Relaxed structures from a DFT study of NH2NH adsorbed on Ir(111) precovered with 1.2 (MeCp) per nm²

They can include metastable forms and reference structures, such as a clean host or a free molecule. Learned potentials proposed many of the starting structures, and made any amorphous part.

A slab (C12H17Ir150N2), relaxed in rev-vdW-DF2 with the first 100 atoms held:
181
Lattice="13.643 0 0 -6.8215 11.8152 0 0 0 27.5" pbc="T T F"
Ir 1.364 0.788 6
Ir 4.093 0.788 6
Ir 6.821 0.788 6
Ir 9.55 0.788 6
Ir 12.279 0.788 6
Ir 0 3.151 6
Ir 2.729 3.151 6
Ir 5.457 3.151 6
Ir 8.186 3.151 6
Ir 10.914 3.151 6
Ir -1.364 5.514 6
Ir 1.364 5.514 6
Ir 4.093 5.514 6
Ir 6.822 5.514 6
Ir 9.55 5.514 6
Ir -2.729 7.877 6
Ir 0 7.877 6
Ir 2.729 7.877 6
Ir 5.457 7.877 6
Ir 8.186 7.877 6
Ir -4.093 10.24 6
Ir -1.364 10.24 6
Ir 1.364 10.24 6
Ir 4.093 10.24 6
Ir 6.822 10.24 6
Ir 0 0 8.228
Ir 2.729 0 8.228
Ir 5.457 0 8.228
Ir 8.186 0 8.228
Ir 10.914 0 8.228
Ir -1.364 2.363 8.228
Ir 1.364 2.363 8.228
Ir 4.093 2.363 8.228
Ir 6.822 2.363 8.228
Ir 9.55 2.363 8.228
Ir -2.729 4.726 8.228
Ir 0 4.726 8.228
Ir 2.729 4.726 8.228
Ir 5.457 4.726 8.228
Ir 8.186 4.726 8.228
Ir -4.093 7.089 8.228
Ir -1.364 7.089 8.228
Ir 1.364 7.089 8.228
Ir 4.093 7.089 8.228
Ir 6.821 7.089 8.228
Ir -5.457 9.452 8.228
Ir -2.729 9.452 8.228
Ir 0 9.452 8.228
Ir 2.729 9.452 8.228
Ir 5.457 9.452 8.228
Ir 0 1.575 10.456
Ir 2.729 1.575 10.456
Ir 5.457 1.575 10.456
Ir 8.186 1.575 10.456
Ir 10.914 1.575 10.456
Ir -1.364 3.938 10.456
Ir 1.364 3.938 10.456
Ir 4.093 3.938 10.456
Ir 6.822 3.938 10.456
Ir 9.55 3.938 10.456
Ir -2.729 6.301 10.456
Ir 0 6.301 10.456
Ir 2.729 6.301 10.456
Ir 5.457 6.301 10.456
Ir 8.186 6.301 10.456
Ir -4.093 8.665 10.456
Ir -1.364 8.665 10.456
Ir 1.364 8.665 10.456
Ir 4.093 8.665 10.456
Ir 6.821 8.665 10.456
Ir -5.457 11.027 10.456
Ir -2.729 11.027 10.456
Ir 0 11.027 10.456
Ir 2.729 11.027 10.456
Ir 5.457 11.027 10.456
Ir 1.364 0.788 12.684
Ir 4.093 0.788 12.684
Ir 6.821 0.788 12.684
Ir 9.55 0.788 12.684
Ir 12.279 0.788 12.684
Ir 0 3.151 12.684
Ir 2.729 3.151 12.684
Ir 5.457 3.151 12.684
Ir 8.186 3.151 12.684
Ir 10.914 3.151 12.684
Ir -1.364 5.514 12.684
Ir 1.364 5.514 12.684
Ir 4.093 5.514 12.684
Ir 6.822 5.514 12.684
Ir 9.55 5.514 12.684
Ir -2.729 7.877 12.684
Ir 0 7.877 12.684
Ir 2.729 7.877 12.684
Ir 5.457 7.877 12.684
Ir 8.186 7.877 12.684
Ir -4.093 10.24 12.684
Ir -1.364 10.24 12.684
Ir 1.364 10.24 12.684
Ir 4.093 10.24 12.684
Ir 6.822 10.24 12.684
Ir 5.442 -0.001 14.92
Ir 10.909 0 14.914
Ir 1.359 2.353 14.893
Ir 4.093 2.381 14.922
Ir 6.824 2.359 14.896
Ir 9.562 2.35 14.906
Ir 12.261 2.354 14.909
Ir -0.005 4.727 14.888
Ir 2.729 4.727 14.885
Ir 5.455 4.73 14.896
Ir 8.189 4.726 14.896
Ir 10.913 4.725 14.892
Ir -4.093 7.109 14.914
Ir -1.365 7.104 14.904
Ir 1.385 7.082 14.928
Ir 4.094 7.094 14.902
Ir 6.815 7.088 14.92
Ir -5.441 9.449 14.907
Ir -0.002 9.45 14.908
Ir -2.729 9.456 14.914
Ir 2.724 9.47 14.916
Ir 5.458 9.464 14.909
Ir -4.078 11.807 14.908
Ir 1.374 11.805 14.912
Ir 6.811 11.808 14.906
Ir 8.15 1.598 17.049
Ir -5.48 11.049 17.049
Ir 0.025 1.585 17.057
Ir 2.716 1.592 17.072
Ir 5.455 1.611 17.078
Ir 1.311 3.91 17.067
Ir 6.845 3.926 17.078
Ir -1.371 3.962 17.078
Ir 9.544 3.96 17.07
Ir -2.724 6.262 17.061
Ir -0.005 6.289 17.075
Ir 5.512 6.336 17.111
Ir 8.184 6.286 17.08
Ir 1.364 8.64 17.076
Ir -1.34 8.651 17.149
Ir 4.093 8.658 17.061
Ir 6.821 8.663 17.069
Ir 0.009 11.04 17.059
Ir 4.057 3.919 17.151
Ir 2.693 6.275 17.155
Ir 5.479 11.013 17.164
Ir 10.919 1.606 17.26
Ir -4.103 8.643 17.267
Ir 2.702 11.008 17.276
Ir -2.721 11.054 17.272
N 3.627 5.238 18.735
N 4.846 5.93 19.111
C -1.814 8.938 19.212
C 4.967 11.314 19.217
C 9.431 0.017 19.307
C 11.586 0.989 19.256
C 10.183 1.302 19.301
C -3.203 8.366 19.257
C -4.177 9.421 19.31
C -2.036 10.425 19.259
C -3.443 10.719 19.31
C 3.568 10.76 19.265
H 3.084 4.92 19.548
H 5.487 5.303 19.616
H 4.637 6.783 19.647
H 12.362 1.643 19.659
H 9.767 2.213 19.732
H -3.375 7.364 19.658
H 3.38 9.77 19.687
H -1.27 11.086 19.671
H -5.166 9.321 19.757
H -3.867 11.621 19.753
H 1.616 11.754 19.75
H 0.181 8.822 20.048
H -0.702 7.282 20.059
H 6.068 9.661 20.082
H 6.94 11.215 20.1
C -0.811 8.368 20.196
C 5.951 10.748 20.221
H -1.138 8.563 21.235
H 5.601 10.935 21.255

A slab (C12H17Ir150N2), relaxed in rev-vdW-DF2 with the first 100 atoms held:
181
Lattice="13.643 0 0 -6.8215 11.8152 0 0 0 27.5" pbc="T T F"
Ir 1.364 0.788 6
Ir 4.093 0.788 6
Ir 6.821 0.788 6
Ir 9.55 0.788 6
Ir 12.279 0.788 6
Ir 0 3.151 6
Ir 2.729 3.151 6
Ir 5.457 3.151 6
Ir 8.186 3.151 6
Ir 10.914 3.151 6
Ir -1.364 5.514 6
Ir 1.364 5.514 6
Ir 4.093 5.514 6
Ir 6.822 5.514 6
Ir 9.55 5.514 6
Ir -2.729 7.877 6
Ir 0 7.877 6
Ir 2.729 7.877 6
Ir 5.457 7.877 6
Ir 8.186 7.877 6
Ir -4.093 10.24 6
Ir -1.364 10.24 6
Ir 1.364 10.24 6
Ir 4.093 10.24 6
Ir 6.822 10.24 6
Ir 0 0 8.228
Ir 2.729 0 8.228
Ir 5.457 0 8.228
Ir 8.186 0 8.228
Ir 10.914 0 8.228
Ir -1.364 2.363 8.228
Ir 1.364 2.363 8.228
Ir 4.093 2.363 8.228
Ir 6.822 2.363 8.228
Ir 9.55 2.363 8.228
Ir -2.729 4.726 8.228
Ir 0 4.726 8.228
Ir 2.729 4.726 8.228
Ir 5.457 4.726 8.228
Ir 8.186 4.726 8.228
Ir -4.093 7.089 8.228
Ir -1.364 7.089 8.228
Ir 1.364 7.089 8.228
Ir 4.093 7.089 8.228
Ir 6.821 7.089 8.228
Ir -5.457 9.452 8.228
Ir -2.729 9.452 8.228
Ir 0 9.452 8.228
Ir 2.729 9.452 8.228
Ir 5.457 9.452 8.228
Ir 0 1.575 10.456
Ir 2.729 1.575 10.456
Ir 5.457 1.575 10.456
Ir 8.186 1.575 10.456
Ir 10.914 1.575 10.456
Ir -1.364 3.938 10.456
Ir 1.364 3.938 10.456
Ir 4.093 3.938 10.456
Ir 6.822 3.938 10.456
Ir 9.55 3.938 10.456
Ir -2.729 6.301 10.456
Ir 0 6.301 10.456
Ir 2.729 6.301 10.456
Ir 5.457 6.301 10.456
Ir 8.186 6.301 10.456
Ir -4.093 8.665 10.456
Ir -1.364 8.665 10.456
Ir 1.364 8.665 10.456
Ir 4.093 8.665 10.456
Ir 6.821 8.665 10.456
Ir -5.457 11.027 10.456
Ir -2.729 11.027 10.456
Ir 0 11.027 10.456
Ir 2.729 11.027 10.456
Ir 5.457 11.027 10.456
Ir 1.364 0.788 12.684
Ir 4.093 0.788 12.684
Ir 6.821 0.788 12.684
Ir 9.55 0.788 12.684
Ir 12.279 0.788 12.684
Ir 0 3.151 12.684
Ir 2.729 3.151 12.684
Ir 5.457 3.151 12.684
Ir 8.186 3.151 12.684
Ir 10.914 3.151 12.684
Ir -1.364 5.514 12.684
Ir 1.364 5.514 12.684
Ir 4.093 5.514 12.684
Ir 6.822 5.514 12.684
Ir 9.55 5.514 12.684
Ir -2.729 7.877 12.684
Ir 0 7.877 12.684
Ir 2.729 7.877 12.684
Ir 5.457 7.877 12.684
Ir 8.186 7.877 12.684
Ir -4.093 10.24 12.684
Ir -1.364 10.24 12.684
Ir 1.364 10.24 12.684
Ir 4.093 10.24 12.684
Ir 6.822 10.24 12.684
Ir 5.447 0.002 14.918
Ir 8.182 0.013 14.91
Ir 10.908 0.016 14.904
Ir 6.836 2.349 14.92
Ir 1.364 2.357 14.89
Ir 4.099 2.383 14.93
Ir 9.548 2.359 14.916
Ir 12.261 2.352 14.909
Ir -0.01 4.726 14.892
Ir 2.732 4.724 14.886
Ir 5.461 4.725 14.9
Ir 8.196 4.718 14.91
Ir 10.904 4.721 14.904
Ir -4.091 7.104 14.913
Ir -1.366 7.101 14.904
Ir 1.38 7.077 14.922
Ir 4.095 7.085 14.897
Ir 6.82 7.081 14.92
Ir -5.438 9.445 14.906
Ir -0.007 9.447 14.91
Ir -2.728 9.455 14.915
Ir 2.724 9.457 14.894
Ir 5.46 9.453 14.894
Ir -4.074 11.805 14.908
Ir 6.82 11.814 14.894
Ir -5.492 11.05 17.049
Ir 0.012 1.559 17.073
Ir 2.714 1.591 17.075
Ir 5.438 1.6 17.078
Ir 1.313 3.906 17.067
Ir 6.811 3.946 17.06
Ir -1.342 3.96 17.059
Ir -2.719 6.275 17.062
Ir 0 6.293 17.072
Ir 2.693 6.284 17.147
Ir 5.509 6.342 17.111
Ir 8.183 6.301 17.075
Ir 1.382 8.65 17.073
Ir 4.092 8.698 17.077
Ir 6.808 8.672 17.073
Ir 0.014 11.029 17.061
Ir 2.722 10.983 17.051
Ir 5.474 11.014 17.069
Ir 4.05 3.924 17.159
Ir 9.549 3.964 17.162
Ir -1.34 8.649 17.159
Ir 8.159 1.57 17.277
Ir 10.943 1.567 17.262
Ir -4.106 8.649 17.267
Ir -2.721 11.052 17.266
N 3.617 5.255 18.735
N 4.826 5.967 19.11
C 9.556 3.38 19.218
C -1.834 8.941 19.217
C 8.829 1.079 19.309
C 10.318 1.09 19.302
C 8.378 2.444 19.268
C 10.746 2.461 19.256
C -3.231 8.383 19.262
C -4.194 9.45 19.305
C -2.043 10.429 19.261
C -3.446 10.738 19.305
H 3.068 4.95 19.548
H 5.462 5.361 19.647
H 4.6 6.835 19.616
H 10.9 0.275 19.734
H 7.426 2.774 19.689
H 11.7 2.809 19.657
H -3.416 7.39 19.675
H -5.19 9.366 19.741
H -1.27 11.084 19.671
H -3.866 11.645 19.742
H 8.268 0.255 19.75
H 10.48 5.119 20.108
H 8.701 5.186 20.066
H -0.736 7.277 20.069
H 0.157 8.809 20.062
C 9.564 4.519 20.22
C -0.839 8.364 20.205
H -1.169 8.561 21.243
H 9.53 4.126 21.254

A slab (C12H17Ir150N2), relaxed in rev-vdW-DF2 with the first 100 atoms held:
181
Lattice="13.643 0 0 -6.8215 11.8152 0 0 0 27.5" pbc="T T F"
Ir 1.364 0.788 6
Ir 4.093 0.788 6
Ir 6.821 0.788 6
Ir 9.55 0.788 6
Ir 12.279 0.788 6
Ir 0 3.151 6
Ir 2.729 3.151 6
Ir 5.457 3.151 6
Ir 8.186 3.151 6
Ir 10.914 3.151 6
Ir -1.364 5.514 6
Ir 1.364 5.514 6
Ir 4.093 5.514 6
Ir 6.822 5.514 6
Ir 9.55 5.514 6
Ir -2.729 7.877 6
Ir 0 7.877 6
Ir 2.729 7.877 6
Ir 5.457 7.877 6
Ir 8.186 7.877 6
Ir -4.093 10.24 6
Ir -1.364 10.24 6
Ir 1.364 10.24 6
Ir 4.093 10.24 6
Ir 6.822 10.24 6
Ir 0 0 8.228
Ir 2.729 0 8.228
Ir 5.457 0 8.228
Ir 8.186 0 8.228
Ir 10.914 0 8.228
Ir -1.364 2.363 8.228
Ir 1.364 2.363 8.228
Ir 4.093 2.363 8.228
Ir 6.822 2.363 8.228
Ir 9.55 2.363 8.228
Ir -2.729 4.726 8.228
Ir 0 4.726 8.228
Ir 2.729 4.726 8.228
Ir 5.457 4.726 8.228
Ir 8.186 4.726 8.228
Ir -4.093 7.089 8.228
Ir -1.364 7.089 8.228
Ir 1.364 7.089 8.228
Ir 4.093 7.089 8.228
Ir 6.821 7.089 8.228
Ir -5.457 9.452 8.228
Ir -2.729 9.452 8.228
Ir 0 9.452 8.228
Ir 2.729 9.452 8.228
Ir 5.457 9.452 8.228
Ir 0 1.575 10.456
Ir 2.729 1.575 10.456
Ir 5.457 1.575 10.456
Ir 8.186 1.575 10.456
Ir 10.914 1.575 10.456
Ir -1.364 3.938 10.456
Ir 1.364 3.938 10.456
Ir 4.093 3.938 10.456
Ir 6.822 3.938 10.456
Ir 9.55 3.938 10.456
Ir -2.729 6.301 10.456
Ir 0 6.301 10.456
Ir 2.729 6.301 10.456
Ir 5.457 6.301 10.456
Ir 8.186 6.301 10.456
Ir -4.093 8.665 10.456
Ir -1.364 8.665 10.456
Ir 1.364 8.665 10.456
Ir 4.093 8.665 10.456
Ir 6.821 8.665 10.456
Ir -5.457 11.027 10.456
Ir -2.729 11.027 10.456
Ir 0 11.027 10.456
Ir 2.729 11.027 10.456
Ir 5.457 11.027 10.456
Ir 1.364 0.788 12.684
Ir 4.093 0.788 12.684
Ir 6.821 0.788 12.684
Ir 9.55 0.788 12.684
Ir 12.279 0.788 12.684
Ir 0 3.151 12.684
Ir 2.729 3.151 12.684
Ir 5.457 3.151 12.684
Ir 8.186 3.151 12.684
Ir 10.914 3.151 12.684
Ir -1.364 5.514 12.684
Ir 1.364 5.514 12.684
Ir 4.093 5.514 12.684
Ir 6.822 5.514 12.684
Ir 9.55 5.514 12.684
Ir -2.729 7.877 12.684
Ir 0 7.877 12.684
Ir 2.729 7.877 12.684
Ir 5.457 7.877 12.684
Ir 8.186 7.877 12.684
Ir -4.093 10.24 12.684
Ir -1.364 10.24 12.684
Ir 1.364 10.24 12.684
Ir 4.093 10.24 12.684
Ir 6.822 10.24 12.684
Ir -0.001 0.012 14.906
Ir 2.746 -0.001 14.91
Ir 5.454 0.006 14.917
Ir 8.179 0.001 14.904
Ir 10.91 0.019 14.916
Ir 1.357 2.354 14.903
Ir 6.806 2.358 14.916
Ir 9.56 2.354 14.914
Ir 12.273 2.362 14.912
Ir -2.715 4.714 14.904
Ir -0.018 4.72 14.908
Ir 2.724 4.72 14.89
Ir 5.454 4.72 14.897
Ir 8.189 4.721 14.9
Ir -4.089 7.09 14.892
Ir -1.361 7.089 14.894
Ir 1.383 7.074 14.928
Ir 4.092 7.086 14.897
Ir 6.811 7.083 14.914
Ir -5.452 9.459 14.888
Ir -2.727 9.472 14.914
Ir -0.001 9.46 14.908
Ir 2.725 9.454 14.889
Ir 5.458 9.459 14.898
Ir 4.11 2.374 14.953
Ir 1.34 3.927 17.044
Ir 9.517 3.969 17.049
Ir 2.696 1.584 17.053
Ir 8.19 1.583 17.054
Ir 6.848 3.95 17.076
Ir 4.054 3.955 17.131
Ir -2.732 6.322 17.073
Ir -0.012 6.324 17.078
Ir 5.516 6.346 17.107
Ir 8.198 6.309 17.08
Ir -1.371 8.627 17.057
Ir -4.109 8.651 17.081
Ir 1.379 8.654 17.078
Ir 4.089 8.693 17.074
Ir 6.832 8.678 17.078
Ir -5.471 11.012 17.07
Ir 2.719 11.006 17.074
Ir 5.461 10.988 17.064
Ir 0.017 1.554 17.165
Ir 2.696 6.296 17.16
Ir 0.03 11.006 17.152
Ir 10.887 1.55 17.267
Ir 5.46 1.608 17.281
Ir -1.37 3.969 17.272
Ir -2.747 10.998 17.265
N 3.637 5.269 18.747
N 4.853 5.973 19.11
C -0.498 1.853 19.217
C -0.447 11.273 19.212
C 6.162 0.944 19.263
C 4.756 1.245 19.314
C 11.753 1.285 19.258
C 10.783 2.346 19.303
C -0.716 3.341 19.263
C 11.521 3.64 19.305
C -1.839 10.708 19.254
C -2.808 11.768 19.311
H 3.092 4.976 19.568
H 5.5 5.364 19.628
H 4.642 6.841 19.622
H 11.576 0.287 19.666
H 6.934 1.599 19.675
H 9.788 2.257 19.742
H 0.048 4 19.683
H -2.547 4.544 19.742
H -2.018 9.707 19.653
H 4.335 2.143 19.769
H -3.796 11.671 19.76
H 0.598 0.2 20.089
H 1.479 1.751 20.093
H 0.657 9.607 20.051
H 1.547 11.143 20.051
C 0.488 1.288 20.221
C 0.553 10.693 20.194
H 0.224 10.882 21.234
H 0.141 1.481 21.255

A slab (C12H17Ir150N2), relaxed in rev-vdW-DF2 with the first 100 atoms held:
181
Lattice="13.643 0 0 -6.8215 11.8152 0 0 0 27.5" pbc="T T F"
Ir 1.364 0.788 6
Ir 4.093 0.788 6
Ir 6.821 0.788 6
Ir 9.55 0.788 6
Ir 12.279 0.788 6
Ir 0 3.151 6
Ir 2.729 3.151 6
Ir 5.457 3.151 6
Ir 8.186 3.151 6
Ir 10.914 3.151 6
Ir -1.364 5.514 6
Ir 1.364 5.514 6
Ir 4.093 5.514 6
Ir 6.822 5.514 6
Ir 9.55 5.514 6
Ir -2.729 7.877 6
Ir 0 7.877 6
Ir 2.729 7.877 6
Ir 5.457 7.877 6
Ir 8.186 7.877 6
Ir -4.093 10.24 6
Ir -1.364 10.24 6
Ir 1.364 10.24 6
Ir 4.093 10.24 6
Ir 6.822 10.24 6
Ir 0 0 8.228
Ir 2.729 0 8.228
Ir 5.457 0 8.228
Ir 8.186 0 8.228
Ir 10.914 0 8.228
Ir -1.364 2.363 8.228
Ir 1.364 2.363 8.228
Ir 4.093 2.363 8.228
Ir 6.822 2.363 8.228
Ir 9.55 2.363 8.228
Ir -2.729 4.726 8.228
Ir 0 4.726 8.228
Ir 2.729 4.726 8.228
Ir 5.457 4.726 8.228
Ir 8.186 4.726 8.228
Ir -4.093 7.089 8.228
Ir -1.364 7.089 8.228
Ir 1.364 7.089 8.228
Ir 4.093 7.089 8.228
Ir 6.821 7.089 8.228
Ir -5.457 9.452 8.228
Ir -2.729 9.452 8.228
Ir 0 9.452 8.228
Ir 2.729 9.452 8.228
Ir 5.457 9.452 8.228
Ir 0 1.575 10.456
Ir 2.729 1.575 10.456
Ir 5.457 1.575 10.456
Ir 8.186 1.575 10.456
Ir 10.914 1.575 10.456
Ir -1.364 3.938 10.456
Ir 1.364 3.938 10.456
Ir 4.093 3.938 10.456
Ir 6.822 3.938 10.456
Ir 9.55 3.938 10.456
Ir -2.729 6.301 10.456
Ir 0 6.301 10.456
Ir 2.729 6.301 10.456
Ir 5.457 6.301 10.456
Ir 8.186 6.301 10.456
Ir -4.093 8.665 10.456
Ir -1.364 8.665 10.456
Ir 1.364 8.665 10.456
Ir 4.093 8.665 10.456
Ir 6.821 8.665 10.456
Ir -5.457 11.027 10.456
Ir -2.729 11.027 10.456
Ir 0 11.027 10.456
Ir 2.729 11.027 10.456
Ir 5.457 11.027 10.456
Ir 1.364 0.788 12.684
Ir 4.093 0.788 12.684
Ir 6.821 0.788 12.684
Ir 9.55 0.788 12.684
Ir 12.279 0.788 12.684
Ir 0 3.151 12.684
Ir 2.729 3.151 12.684
Ir 5.457 3.151 12.684
Ir 8.186 3.151 12.684
Ir 10.914 3.151 12.684
Ir -1.364 5.514 12.684
Ir 1.364 5.514 12.684
Ir 4.093 5.514 12.684
Ir 6.822 5.514 12.684
Ir 9.55 5.514 12.684
Ir -2.729 7.877 12.684
Ir 0 7.877 12.684
Ir 2.729 7.877 12.684
Ir 5.457 7.877 12.684
Ir 8.186 7.877 12.684
Ir -4.093 10.24 12.684
Ir -1.364 10.24 12.684
Ir 1.364 10.24 12.684
Ir 4.093 10.24 12.684
Ir 6.822 10.24 12.684
Ir 2.729 0.001 14.892
Ir 10.909 0.003 14.916
Ir 1.355 2.36 14.891
Ir 4.091 2.387 14.925
Ir 6.825 2.361 14.894
Ir 9.566 2.352 14.912
Ir 12.261 2.361 14.914
Ir -2.73 4.738 14.915
Ir -0.007 4.74 14.905
Ir 2.725 4.731 14.885
Ir 5.455 4.73 14.897
Ir 8.194 4.727 14.893
Ir -4.075 7.084 14.906
Ir -1.364 7.092 14.915
Ir 1.373 7.079 14.944
Ir 4.09 7.094 14.901
Ir 6.81 7.085 14.92
Ir -2.709 9.441 14.908
Ir -0.005 9.443 14.92
Ir -5.455 9.453 14.893
Ir 2.721 9.464 14.917
Ir 5.452 9.463 14.903
Ir -1.361 11.814 14.896
Ir 1.381 11.804 14.912
Ir 6.807 11.812 14.9
Ir -4.123 8.692 17.045
Ir 0.028 1.581 17.059
Ir 2.72 1.565 17.082
Ir 5.449 1.585 17.075
Ir 8.141 1.594 17.053
Ir -1.367 3.924 17.06
Ir 1.325 3.903 17.062
Ir 4.059 3.91 17.149
Ir 6.843 3.923 17.072
Ir 9.522 3.95 17.073
Ir 2.715 6.269 17.147
Ir 5.52 6.342 17.114
Ir 8.179 6.293 17.069
Ir 1.385 8.665 17.066
Ir 4.092 8.658 17.059
Ir 6.842 8.675 17.072
Ir -5.448 11.03 17.075
Ir -2.734 11.054 17.071
Ir -0.024 11.05 17.077
Ir 0.008 6.284 17.16
Ir 5.484 11.012 17.158
Ir 10.918 1.598 17.267
Ir -2.754 6.283 17.276
Ir -1.366 8.699 17.27
Ir 2.706 11.013 17.278
N 3.64 5.231 18.735
N 4.861 5.921 19.111
C -0.495 6.586 19.219
C 4.99 11.299 19.216
C 9.451 -0.001 19.311
C 11.607 0.973 19.258
C 10.204 1.286 19.307
C -1.89 6.026 19.266
C -2.855 7.093 19.308
C -0.704 8.076 19.262
C -2.108 8.382 19.306
C 3.592 10.745 19.266
H 3.104 4.906 19.55
H 5.504 5.29 19.61
H 12.387 1.624 19.661
H 9.786 2.192 19.747
H -2.072 5.032 19.682
H 4.655 6.771 19.654
H -3.851 7.009 19.743
H 0.067 8.729 19.677
H -2.529 9.289 19.741
H 3.405 9.752 19.682
H 1.637 11.736 19.755
H 0.626 4.939 20.075
H 1.461 6.52 20.133
H 6.101 9.639 20.058
H 6.98 11.178 20.065
C 0.485 6.021 20.231
C 5.987 10.725 20.204
H 5.654 10.912 21.242
H 0.114 6.18 21.261
